Relaxed structures: amorphous SiO2/HfO2 with an oxide layer of 50% Bi and 50% Ce

Each slab has the added oxide between SiO2 below and HfO2 above. Learned potentials melted, quenched and relaxed it. DFT then relaxed only its middle, for up to 12 steps.

A slab (Bi4Ce4Hf24O110Si24), relaxed in r2SCAN:
166
Lattice="10.5 0 0 0 10.5 0 0 0 30" pbc="T T F"
O 3.506 0.895 5.325
O 6.03 0.002 5.452
O 0.724 1.404 5.475
O 8.492 1.073 5.553
O 3.828 8.836 5.764
Si 4.524 10.298 5.988
Si 2.151 1.126 6.207
Si 9.848 1.529 6.332
O 1.508 7.546 6.325
Si 7.138 0.727 6.397
O 4.62 3.964 6.437
O 7.426 4.479 6.381
O 1.972 4.996 6.534
O 9.909 5.659 6.615
O 9.697 3.078 6.739
Si 2.565 8.672 6.808
O 1.912 10.171 6.929
O 6.497 2.115 6.968
Si 6.124 3.7 7.04
Si 0.924 6.165 6.999
O 2.488 2.455 7.103
Si 3.104 3.962 7.104
Si 8.919 4.444 7.087
O 4.598 0.019 7.626
O 9.974 0.565 7.645
O 7.571 10.186 7.581
O 3.237 8.404 8.282
Si 8.942 10.105 8.463
O 6.092 4.233 8.583
O 3.309 4.565 8.569
O 0.801 6.593 8.568
O 8.658 4.427 8.705
O 9.435 8.549 8.698
Si 4.135 9.627 8.911
Si 7.279 4.631 9.577
Si 10.324 7.415 9.61
O 5.459 9.311 9.779
O 8.733 0.366 9.871
O 3.111 10.435 9.863
Si 3.609 4.826 10.115
O 6.909 6.083 10.205
O 4.358 6.213 10.539
O 9.623 6.277 10.557
O 4.563 3.628 10.69
O 0.703 8.291 10.664
O 7.595 3.733 10.869
O 2.192 4.794 10.918
Si 5.774 6.452 11.312
Si 5.761 9.435 11.383
Si 3.07 0.141 11.465
Si 8.547 0.384 11.478
O 3.139 1.71 11.742
Ce 9.388 4.42 11.75
O 6.067 7.934 11.847
O 7.003 10.387 11.767
Si 4.249 2.826 12.055
Si 0.499 9.073 12.073
O 9.548 9.771 12.104
O 4.394 9.933 12.102
O 1.714 10.133 12.136
O 8.789 1.808 12.185
Si 2.079 4.711 12.553
O 5.834 5.598 12.689
O 5.49 2.228 12.856
O 0.646 4.02 12.853
O 3.388 3.849 13.011
O 2.109 6.182 13.161
O 0.573 8.196 13.425
O 8.153 4.811 13.608
Bi 7.311 2.277 13.977
Si 6.665 5.355 14.065
Si 1.533 7.201 14.282
O 6.036 4.052 14.82
O 2.851 7.881 14.942
O 6.677 6.604 15.103
O 3.224 4.849 15.34
Bi 4.22 2.881 15.356
O 1.856 0.412 15.451
O 0.663 6.528 15.453
O 6.051 1.522 15.7
O 6.15 9.221 15.701
O 8.792 0.672 15.756
Bi 3.181 9.492 16.199
Si 6.456 7.738 16.275
Ce 0.204 0.477 16.784
Bi 10.04 5.538 16.893
Ce 7.118 0.236 16.959
Ce 3.445 5.648 17.076
O 7.841 7.942 17.148
O 5.099 7.396 17.177
O 0.872 2.345 17.258
O 4.612 3.597 17.281
O 1.421 8.916 17.274
O 1.343 4.972 17.697
O 9.148 1.205 18.587
O 10.002 6.793 18.681
O 6.478 1.66 18.858
O 3.05 7.049 18.94
O 6.48 9.518 18.921
O 3.094 1.877 18.962
Hf 1.454 3.182 18.96
O 10.004 9.342 19.02
O 9.869 3.969 19.076
O 6.639 4.189 19.108
O 3.213 4.403 19.142
O 3.144 9.549 19.149
O 6.532 7 19.245
Hf 8.28 8.05 19.224
Hf 1.33 8.324 19.243
Hf 4.83 2.989 19.286
Hf 4.83 8.13 19.389
Hf 8.18 2.842 19.458
O 1.004 1.501 20.248
Hf 9.871 0.285 20.473
Hf 2.916 0.496 20.497
Hf 10.055 5.477 20.522
Hf 6.458 0.294 20.57
Hf 6.555 5.545 20.613
Hf 2.957 5.694 20.639
O 8.431 6.676 20.729
O 1.192 6.778 20.663
O 4.764 1.446 20.753
O 4.717 6.709 20.844
O 8.203 1.495 20.941
O 1.302 4.222 20.939
O 8.204 9.407 20.917
O 4.855 4.17 21.022
O 4.913 9.389 21.026
O 1.256 9.538 20.95
O 8.291 4.185 21.067
O 3.027 0.088 22.676
O 6.531 0.089 22.678
O 10.032 0.09 22.672
O 3.018 5.34 22.669
O 6.523 5.339 22.664
O 10.033 5.339 22.668
O 3.03 2.812 22.869
O 6.534 2.814 22.866
O 10.033 2.813 22.871
O 3.026 8.064 22.87
O 6.527 8.063 22.861
O 10.026 8.064 22.864
Hf 1.281 3.93 23.157
Hf 4.78 3.929 23.15
Hf 8.284 3.928 23.153
Hf 1.276 9.181 23.157
Hf 4.778 9.181 23.16
Hf 8.278 9.181 23.156
Hf 6.525 6.593 24.249
Hf 3.032 1.343 24.26
Hf 6.533 1.346 24.26
Hf 10.032 1.342 24.26
Hf 3.024 6.591 24.254
Hf 10.026 6.595 24.254
O 1.279 0.05 24.632
O 4.781 0.051 24.633
O 8.285 0.05 24.63
O 1.277 5.301 24.631
O 4.773 5.3 24.619
O 8.277 5.303 24.62
O 1.283 2.493 24.687
O 4.784 2.493 24.68
O 8.282 2.493 24.687
O 1.273 7.743 24.683
O 4.778 7.74 24.682
O 8.274 7.743 24.681

A slab (Bi4Ce4Hf24O110Si24), relaxed in r2SCAN:
166
Lattice="10.5 0 0 0 10.5 0 0 0 30" pbc="T T F"
O 4.682 3.587 5.483
O 3.889 1.062 5.567
O 7.399 4.626 5.595
O 5.248 6.187 5.56
O 4.439 8.883 5.657
O 2.062 2.992 5.92
O 0.279 1.008 5.999
Si 5.783 4.693 5.978
Si 3.622 2.554 6.206
O 9.86 3.636 6.171
O 9.553 6.292 6.329
O 8.658 9.953 6.256
Si 5.192 7.603 6.355
Si 4.602 10.347 6.364
O 6.201 0.14 6.532
Si 0.587 2.57 6.491
Si 8.778 4.847 6.495
O 6.732 8.081 6.632
O 0.325 8.695 6.766
Si 10.162 10.208 6.797
Si 7.301 9.563 7.034
Si 10.303 7.266 7.42
O 5.727 4.439 7.571
O 4.367 7.405 7.725
O 3.867 2.398 7.825
O 4.069 10.345 7.909
O 8.222 4.952 8.042
O 1.017 6.368 8.036
O 0.714 2.523 8.107
O 10.142 0.188 8.351
O 7.586 9.566 8.637
Si 6.739 4.906 8.728
O 9.318 7.638 8.664
Si 4.22 1.172 8.851
Si 10.347 1.604 9.118
Si 4.479 6.776 9.199
O 3.246 5.715 9.38
O 5.955 6.161 9.397
O 5.651 1.595 9.451
Si 1.665 6.18 9.504
O 8.853 1.912 9.653
Si 8.434 8.633 9.652
O 6.828 3.842 9.942
O 3.321 0.992 10.157
O 1.672 7.594 10.295
O 4.256 7.942 10.309
O 0.852 5.133 10.382
O 0.695 1.377 10.484
O 7.73 7.528 10.596
Si 6.119 2.564 10.687
O 8.826 9.849 10.682
Si 8.524 0.93 10.935
Si 2.899 8.088 11.241
O 7.113 1.51 11.473
O 9.009 5.294 11.54
Si 3.204 0.548 11.699
O 2.518 9.578 11.688
O 5.103 3.182 11.768
Si 0.089 4.918 11.808
Si 8.155 6.634 11.884
Si 0.554 1.81 12.139
O 0.295 3.378 12.092
O 9.457 1.255 12.218
Bi 4.797 5.362 12.206
O 2.187 1.532 12.5
O 3.193 7.203 12.545
O 4.564 0.402 12.566
O 9.214 7.551 12.656
O 6.8 6.268 12.757
O 0.735 5.641 13.104
O 0.39 1.591 14.034
O 9.255 9.765 13.985
Si 9.336 8.182 14.135
O 4.619 5.567 14.287
Hf 4.841 0.082 14.482
Ce 8.73 1.246 14.56
O 9.438 3.938 14.701
Bi 2.813 7.98 14.737
O 4.997 8.509 14.793
O 0.114 7.576 14.917
O 7.92 7.725 14.86
O 2.821 10.194 14.928
Hf 6.263 6.565 14.98
O 6.74 0.308 15.094
Hf 2.035 1.63 15.162
O 2.278 3.732 15.22
Ce 0.63 5.375 15.229
O 4.167 1.829 15.338
O 7.025 4.798 15.527
Si 8.453 4.199 16
O 9.201 0.145 16.337
Bi 4.181 3.821 16.25
O 2.263 6.629 16.617
O 8.403 2.73 16.702
O 9.38 5.338 16.742
Ce 7.48 9.139 16.72
O 1.315 1.727 16.932
O 6.151 7.124 16.9
O 8.937 7.978 17.427
Ce 9.539 1.184 18.13
O 3.358 3.256 18.111
O 3.844 0.42 18.5
O 0.734 5.237 18.508
O 7.53 5.186 18.534
O 7.655 10.453 18.478
Hf 9.339 6.365 18.642
O 0.838 10.464 18.596
O 4.177 5.783 18.686
Hf 2.233 6.635 18.663
Hf 2.287 1.56 18.812
Hf 6.074 6.591 18.912
O 0.363 7.59 19.324
O 0.043 2.548 19.38
O 5.629 8.507 19.358
O 2.741 8.357 19.644
O 7.882 7.498 19.712
O 5.547 2.904 19.809
Hf 4.066 4.134 20.036
Hf 4.19 9.776 20.045
Bi 7.444 3.666 20.099
Hf 0.752 4.188 20.224
Hf 0.828 9.318 20.174
Hf 7.509 9.415 20.192
O 2.445 2.913 20.377
O 9.411 10.252 20.543
O 9.502 5.269 20.567
O 5.883 5.386 20.645
O 2.362 5.523 20.58
O 5.944 0.114 20.738
O 2.365 0.223 20.67
O 0.642 4.193 22.303
O 4.141 4.193 22.303
O 7.636 4.195 22.306
O 0.652 9.443 22.299
O 4.153 9.443 22.304
O 7.647 9.445 22.3
O 0.645 1.472 22.493
O 4.146 1.471 22.5
O 7.645 1.475 22.497
O 0.646 6.722 22.497
O 4.148 6.722 22.499
O 7.647 6.722 22.498
Hf 2.395 0.358 22.783
Hf 5.896 0.358 22.786
Hf 9.395 0.36 22.779
Hf 2.396 5.609 22.784
Hf 5.895 5.607 22.787
Hf 9.395 5.609 22.786
Hf 0.642 2.944 23.886
Hf 4.142 2.946 23.889
Hf 7.642 2.945 23.89
Hf 0.649 8.196 23.885
Hf 4.15 8.195 23.89
Hf 7.649 8.196 23.887
O 2.39 1.8 24.309
O 5.894 1.798 24.314
O 9.394 1.797 24.31
O 2.391 4.243 24.261
O 5.886 4.24 24.264
O 9.388 4.24 24.26
O 5.9 7.048 24.314
O 9.399 7.049 24.313
O 2.398 7.052 24.309
O 2.4 9.494 24.261
O 5.901 9.492 24.262
O 9.398 9.491 24.252

A slab (Bi4Ce4Hf24O110Si24), relaxed in r2SCAN:
166
Lattice="10.5 0 0 0 10.5 0 0 0 30" pbc="T T F"
O 6.951 3.549 5.42
O 6.337 0.711 5.489
O 8.089 6.135 5.745
O 4.456 2.57 5.79
O 9.718 8.455 5.802
Si 6.037 2.273 5.931
O 7.079 8.586 5.972
O 1.895 8.942 5.954
O 0.237 0.528 6.097
Si 8.378 7.651 6.337
O 2.039 2.406 6.427
Si 7.242 4.876 6.392
Si 0.393 9.435 6.396
Si 6.135 9.835 6.411
O 3.613 6.975 6.481
O 4.548 9.423 6.461
O 5.799 5.492 6.786
Si 3.227 8.515 6.809
O 9.952 2.892 6.918
Si 0.662 1.818 7.003
Si 3.451 2.865 7.046
O 3.433 4.455 7.328
Si 4.321 5.8 7.352
O 6.229 2.314 7.529
O 8.01 4.345 7.737
O 8.595 7.397 7.925
O 6.647 10.227 7.908
O 0.296 9.447 8.009
Si 8.977 3.139 8.2
O 2.76 8.645 8.383
Si 6.831 1.205 8.529
O 3.767 2.085 8.463
O 0.946 1.65 8.614
O 8.358 1.677 8.632
O 4.397 6.359 8.848
Si 1.286 8.733 9.07
O 0.512 7.299 9.247
Si 9.351 7.385 9.368
O 9.824 3.458 9.586
Si 0.635 2.554 9.921
Si 3.386 2.671 9.934
O 6.216 1.504 10.002
O 1.969 3.474 10.006
O 8.992 8.743 10.204
O 4.417 3.956 10.313
Si 4.154 5.676 10.319
O 8.872 6.107 10.259
O 1.523 9.672 10.346
O 2.677 6.042 10.79
O 3.223 1.346 10.856
Bi 6.615 3.301 11.113
O 0.655 1.527 11.193
Si 1.903 0.445 11.261
O 5.362 6.154 11.269
O 6.774 8.416 11.497
Si 8.36 8.75 11.725
Si 9.227 5.927 11.874
O 0.303 5.547 11.977
O 4.229 8.39 12.072
Si 1.843 6.025 12.218
Si 5.618 7.524 12.187
O 9.03 7.433 12.481
O 8.168 4.918 12.584
O 1.819 7.591 12.733
O 8.732 9.922 12.727
O 2.222 10.227 12.682
O 5.996 2.481 12.831
Si 2.939 8.734 13.002
O 2.646 5.109 13.207
O 5.995 7.064 13.669
O 3.727 1.795 14.137
Si 5.123 2.611 14.263
O 4.84 4.187 14.517
O 3.433 8.961 14.498
Bi 7.146 5.483 14.639
Bi 8.088 1.495 14.827
Ce 8.977 8.827 14.885
O 6.92 9.543 14.965
O 8.694 6.776 15.057
Ce 2.245 0.636 15.207
O 0.576 2.037 15.218
O 0.854 4.701 15.18
Hf 2.94 4.721 15.189
O 0.748 9.277 15.26
O 6.136 1.982 15.387
O 8.842 3.439 15.595
Si 0.018 3.472 15.812
Ce 5.244 8.796 15.931
O 3.157 6.456 16.166
O 8.731 0.272 16.46
O 3.12 3.277 16.532
O 5.766 6.876 16.528
Bi 1.034 7.611 16.587
O 3.6 10.41 16.622
O 9.406 8.248 17.118
O 0.142 3.601 17.436
Hf 4.282 6.423 17.954
O 5.218 4.674 18.117
O 1.791 8.831 18.198
O 4.506 8.551 18.28
O 7.368 1.522 18.416
O 7.164 8.685 18.373
Hf 8.524 10.311 18.44
O 4.72 1.483 18.452
O 2.207 1.569 18.474
Hf 3.632 3.226 18.497
Ce 8.831 3.226 18.544
O 7.859 5.277 18.529
O 2.679 5.188 18.559
Hf 3.438 10.37 18.685
Hf 8.643 7.168 18.75
O 9.911 1.137 19.045
O 0.026 6.535 19.177
O 9.582 8.915 19.645
Hf 6.265 4.964 19.936
O 5.098 6.668 19.87
Hf 6.069 1.534 20.003
Hf 0.994 1.766 20.021
Hf 1.275 5.123 19.973
Hf 0.96 8.46 20.01
Hf 5.962 8.58 20.003
O 10.38 3.556 20.06
O 5.03 3.338 20.188
O 4.818 10.26 20.235
O 2.376 3.33 20.404
O 7.547 3.3 20.439
O 1.992 10.295 20.385
O 7.409 10.352 20.409
O 7.546 6.979 20.484
O 2.167 6.901 20.555
O 1.075 1.604 22.119
O 6.323 1.605 22.126
O 1.075 5.105 22.12
O 6.324 5.104 22.126
O 1.075 8.603 22.121
O 6.325 8.603 22.125
O 3.602 1.599 22.321
O 8.85 1.599 22.321
O 3.602 5.099 22.319
O 8.851 5.1 22.32
O 3.603 8.6 22.317
O 8.853 8.598 22.321
Hf 2.49 3.349 22.604
Hf 7.738 3.35 22.61
Hf 2.489 6.849 22.603
Hf 7.739 6.849 22.61
Hf 2.49 10.349 22.605
Hf 7.739 10.348 22.61
Hf 5.075 1.598 23.71
Hf 10.327 1.599 23.705
Hf 5.074 5.099 23.71
Hf 10.326 5.099 23.706
Hf 5.074 8.598 23.709
Hf 10.327 8.597 23.707
O 9.182 3.35 24.132
O 1.122 3.35 24.076
O 3.929 3.35 24.132
O 6.371 3.351 24.084
O 3.929 6.849 24.131
O 9.181 6.848 24.134
O 1.123 6.852 24.078
O 6.37 6.852 24.083
O 3.93 10.349 24.132
O 9.182 10.349 24.133
O 1.122 10.353 24.077
O 6.37 10.351 24.082

A slab (Bi4Ce4Hf24O110Si24), relaxed in r2SCAN:
166
Lattice="10.5 0 0 0 10.5 0 0 0 30" pbc="T T F"
O 7.549 8.555 5.362
O 9.002 6.321 5.544
O 10.416 8.448 5.499
O 5.518 10.246 5.707
O 6.22 2.295 5.894
Si 8.935 7.883 5.904
O 3.552 1.296 6.004
O 8.865 1.651 6.087
O 2.268 9.375 6.116
O 0.997 1.225 6.232
O 2.024 6.709 6.156
O 0.493 4.634 6.302
Si 5.123 1.172 6.384
O 8.237 4.099 6.354
Si 1.264 8.144 6.403
Si 6.49 9.203 6.441
Si 2.34 0.419 6.638
Si 7.66 2.62 6.606
Si 9.44 5.14 6.572
Si 1.809 5.321 7.023
Si 10.136 1.412 7.057
O 3.163 4.462 7.325
O 5.609 8.139 7.297
O 8.773 8.165 7.512
O 7.305 10.165 7.49
O 9.89 0.076 7.936
O 5.156 1.197 8.022
O 9.471 5.821 8.05
O 0.75 8.021 7.952
O 10.246 2.674 8.086
O 2.434 0.303 8.248
O 7.465 2.416 8.21
Si 8.641 9.618 8.214
O 1.423 5.681 8.576
O 5.323 3.706 8.722
Si 4.047 4.688 8.717
O 4.529 6.225 8.728
Si 0.167 6.698 8.748
Si 5.025 7.752 8.773
Si 6.013 2.256 8.919
O 3.753 8.69 9.189
Si 3.03 10.118 9.602
Si 10.216 2.825 9.686
O 8.434 9.365 9.761
O 1.312 2.718 9.911
O 6.219 7.881 9.864
O 3.437 4.266 10.134
O 9.279 1.673 10.314
O 4.182 0.321 10.445
O 9.745 4.241 10.401
O 10.486 6.764 10.374
O 6.106 1.839 10.486
O 1.755 10.357 10.672
Si 7.304 8.744 10.751
Si 2.315 3.464 10.919
Si 0.096 5.335 11.248
Si 5.416 0.653 11.447
O 6.478 9.92 11.469
O 1.517 4.694 11.603
O 8.103 7.8 11.773
Si 9.391 1.244 11.887
O 2.825 2.248 11.867
Si 1.802 0.937 11.963
O 9.36 10.16 12.136
O 0.405 1.768 12.261
O 1.983 7.719 12.297
Ce 0.108 8.485 12.585
O 8.227 2.005 12.725
O 10.087 5.78 12.731
Bi 7.25 6.01 12.81
O 4.929 0.821 12.956
O 1.986 10.428 13.197
O 5.206 6.386 13.284
Ce 3.346 6.993 13.891
O 7.346 4.059 14.123
Si 8.021 2.565 14.261
O 1.864 5.343 14.336
Si 0.357 5.845 14.262
O 7.946 7.009 14.483
O 0.397 7.46 14.506
Ce 3.439 0.416 14.775
O 9.421 2.407 15.05
O 3.682 8.773 15.021
O 6.775 1.835 15.136
O 9.55 9.995 15.113
O 3.95 2.424 15.25
O 9.929 5.107 15.336
Ce 5.518 3.663 15.534
Bi 7.518 9.845 15.492
O 4.059 5.136 15.909
O 1.631 0.998 16.156
Hf 10.12 1.034 16.263
Hf 8.624 6.41 16.258
O 7.18 5.099 16.611
Bi 2.193 4.653 16.844
O 7.74 8.197 16.899
O 8.254 0.607 17.154
O 10.161 6.8 17.692
O 0.123 2.414 17.905
Bi 1.89 8.365 17.913
O 3.225 10.231 17.946
O 5.619 3.002 18.012
O 2.927 3.004 18.057
O 0.343 10.234 18.08
O 2.648 6.282 18.15
Hf 1.897 1.27 18.329
O 6.001 10.027 18.348
O 5.467 6.548 18.36
Hf 6.673 4.798 18.541
Hf 7.001 1.442 18.598
Hf 6.824 8.097 18.741
O 8.067 3.33 18.821
O 7.925 6.208 19.144
Hf 9.817 6.655 19.641
Hf 9.805 2.908 19.693
O 3.175 8.331 19.656
O 8.486 8.555 19.742
Hf 4.39 10.071 19.698
Hf 4.173 3.076 19.78
Hf 4.018 6.426 19.794
Hf 9.789 10.046 19.788
O 8.51 1.108 19.867
O 3.194 1.274 19.958
O 0.034 4.777 20.067
O 0.533 8.283 20.111
O 0.578 1.286 20.208
O 5.721 1.347 20.192
O 3.126 4.696 20.151
O 5.65 4.67 20.241
O 5.603 8.33 20.303
O 4.522 3.033 21.883
O 9.774 3.037 21.873
O 4.523 6.53 21.883
O 9.775 6.529 21.873
O 4.527 10.03 21.881
O 9.778 10.029 21.873
O 1.802 3.025 22.075
O 7.049 3.029 22.078
O 1.802 6.525 22.077
O 7.051 6.528 22.079
O 1.804 10.025 22.072
O 7.052 10.028 22.074
Hf 0.692 1.274 22.357
Hf 5.939 1.277 22.367
Hf 0.688 4.775 22.36
Hf 5.937 4.779 22.368
Hf 0.691 8.274 22.358
Hf 5.94 8.278 22.366
Hf 3.272 3.024 23.467
Hf 8.527 3.028 23.461
Hf 3.274 6.524 23.467
Hf 8.528 6.526 23.462
Hf 3.274 10.024 23.465
Hf 8.528 10.026 23.459
O 4.57 1.278 23.838
O 9.822 1.28 23.827
O 4.567 4.779 23.841
O 9.82 4.78 23.834
O 4.569 8.277 23.838
O 9.822 8.276 23.829
O 2.127 1.273 23.889
O 7.382 1.277 23.888
O 2.127 4.773 23.89
O 7.38 4.778 23.892
O 2.127 8.276 23.889
O 7.381 8.279 23.889

A slab (Bi4Ce4Hf24O110Si24), relaxed in r2SCAN:
166
Lattice="10.5 0 0 0 10.5 0 0 0 30" pbc="T T F"
O 5.884 4.93 5.493
O 6.747 2.186 5.579
O 7.482 9.965 5.645
O 4.007 6.961 5.777
O 6.456 7.503 5.791
O 4.28 2.982 5.942
O 2.08 8.963 5.985
O 2.395 1.121 6.061
Si 5.82 3.424 6.149
O 1.711 3.65 6.145
O 1.597 6.34 6.114
Si 5.43 6.338 6.22
Si 7.099 0.85 6.445
Si 2.645 7.499 6.467
O 8.898 7.745 6.503
Si 7.484 8.54 6.457
Si 2.865 2.581 6.582
O 9.919 5.189 6.564
Si 1.023 4.974 6.756
Si 1.762 10.338 6.816
O 0.201 0.15 7.145
O 5.765 0.5 7.345
Si 9.241 6.435 7.394
O 8.332 1.097 7.465
O 6.34 3.605 7.689
O 5.428 6.012 7.835
O 7.07 8.876 8.005
O 7.943 5.783 8.085
O 2.886 7.628 8.071
O 3.097 2.569 8.181
Si 9.657 0.679 8.275
O 2.472 10.2 8.259
O 1.308 4.886 8.358
Si 6.574 5.019 8.472
O 10.321 6.966 8.515
Si 6.027 9.979 8.595
Si 3.154 8.936 8.993
O 10.076 2.051 9.07
O 4.735 9.194 9.123
Si 0.453 3.519 9.283
O 9.474 10.094 9.483
O 6.64 0.393 9.779
Si 3.154 2.657 9.809
O 9.855 4.533 9.88
Si 10.206 6.138 9.919
O 4.206 3.864 10.086
O 6.538 4.873 10.077
O 1.647 3.104 10.266
O 2.515 8.856 10.459
O 8.914 6.728 10.683
O 3.598 1.47 10.774
O 1.02 6.394 10.809
Si 5.511 4.034 11.003
Si 9.534 10.249 11.114
Si 6.88 1.051 11.232
O 6.258 2.596 11.39
O 8.503 0.971 11.51
O 0.596 10.454 11.529
Si 1.909 9.506 11.81
O 9 8.948 11.964
Si 8.867 7.303 12.173
O 6.109 0.164 12.339
O 4.99 4.821 12.339
Si 1.182 6.691 12.388
O 1.442 8.238 12.693
O 2.421 5.764 12.844
O 3.001 10.151 12.775
O 7.477 7.035 12.889
Ce 4.159 1.364 13.007
O 10.136 6.607 13.03
Si 3.978 5.635 13.372
O 4.55 7.088 13.826
Ce 6.532 8.794 13.788
O 5.612 2.324 14.303
O 3.778 4.641 14.645
O 3.246 1.448 14.964
Bi 7.336 3.321 14.974
O 8.151 8.78 14.998
O 5.431 10.098 14.998
O 1.623 7.293 15.495
Ce 10.107 8.113 15.747
O 0.426 10.04 15.662
O 6.161 4.822 15.785
Bi 3.548 7.993 15.79
Si 4.587 4.636 16.084
Hf 5.049 1.228 16.189
O 0.51 2.911 16.316
Ce 1.569 1.056 16.491
O 6.94 2.023 16.484
Bi 1.088 4.924 16.644
O 9.642 6.226 16.6
O 4.172 3.197 16.783
O 4.007 6.015 16.807
O 3.569 10.206 16.873
O 0.068 0.759 18.364
O 5.128 1.144 18.386
O 10.441 8.214 18.36
Bi 9.083 2.798 18.512
O 0.024 4.784 18.471
O 2.66 8.063 18.542
O 5.132 8.126 18.532
O 2.578 1.35 18.594
O 2.568 4.612 18.587
O 7.886 4.814 18.578
O 7.942 8.147 18.59
O 7.917 0.836 18.668
O 5.123 4.657 18.73
Hf 9.166 6.414 18.796
Hf 3.954 9.814 18.865
Hf 3.981 2.949 18.963
Hf 4.009 6.385 18.969
Hf 9.206 9.8 19.041
Hf 1.248 1.118 20.114
Hf 6.554 1.112 20.11
O 0.152 2.834 20.141
Hf 6.605 4.648 20.126
Hf 1.288 8.108 20.067
Hf 6.558 8.128 20.107
Hf 1.258 4.614 20.154
O 0.125 6.431 20.286
O 5.425 9.908 20.301
O 5.418 2.812 20.361
O 5.429 6.429 20.419
O 7.917 2.872 20.48
O 0.139 9.824 20.466
O 2.671 9.893 20.475
O 2.672 2.936 20.597
O 2.668 6.362 20.556
O 7.949 6.412 20.559
O 7.936 9.8 20.642
O 1.54 1.137 22.236
O 6.792 1.134 22.238
O 1.537 4.624 22.247
O 6.788 4.624 22.241
O 1.539 8.123 22.236
O 6.79 8.124 22.234
O 4.065 1.127 22.427
O 9.315 1.13 22.435
O 4.061 4.623 22.441
O 9.313 4.627 22.444
O 4.061 8.121 22.425
O 9.312 8.129 22.432
Hf 2.945 2.874 22.726
Hf 8.197 2.878 22.728
Hf 2.945 6.371 22.726
Hf 8.197 6.376 22.723
Hf 2.949 9.875 22.713
Hf 8.2 9.879 22.722
Hf 0.284 1.128 23.821
Hf 5.531 1.124 23.818
Hf 0.281 4.626 23.83
Hf 5.532 4.622 23.823
Hf 0.281 8.127 23.819
Hf 5.53 8.121 23.813
O 1.573 2.874 24.2
O 6.821 2.876 24.198
O 1.571 6.379 24.197
O 4.383 6.377 24.249
O 6.821 6.375 24.19
O 1.573 9.879 24.181
O 4.382 9.872 24.239
O 6.821 9.875 24.185
O 9.634 9.877 24.25
O 4.382 2.87 24.252
O 9.633 2.877 24.257
O 9.631 6.382 24.251
